Relaxed crystal structures

HoSe2 (P4/nmm), relaxed in r2SCAN+rVV10:
{"group": "P4/nmm", "origin": 2, "cell": {"a": 4.03, "c": 8.199}, "sites": [["Ho", "2c", 0.25, 0.25, 0.2729], ["Se", "2a", 0.75, 0.25, 0], ["Se", "2c", 0.25, 0.25, 0.6305]]}

PaAs2 (P4/nmm), relaxed in r2SCAN+rVV10:
{"group": "P4/nmm", "origin": 2, "cell": {"a": 3.993, "c": 8.129}, "sites": [["Pa", "2c", 0.25, 0.25, 0.2788], ["As", "2a", 0.75, 0.25, 0], ["As", "2c", 0.25, 0.25, 0.6388]]}

TbS2 (P4/nmm), relaxed in r2SCAN+rVV10:
{"group": "P4/nmm", "origin": 2, "cell": {"a": 3.857, "c": 7.924}, "sites": [["Tb", "2c", 0.25, 0.25, 0.2734], ["S", "2a", 0.75, 0.25, 0], ["S", "2c", 0.25, 0.25, 0.6324]]}

PaP2 (P4/nmm), relaxed in r2SCAN+rVV10:
{"group": "P4/nmm", "origin": 2, "cell": {"a": 3.849, "c": 7.854}, "sites": [["Pa", "2c", 0.25, 0.25, 0.2784], ["P", "2a", 0.75, 0.25, 0], ["P", "2c", 0.25, 0.25, 0.6389]]}
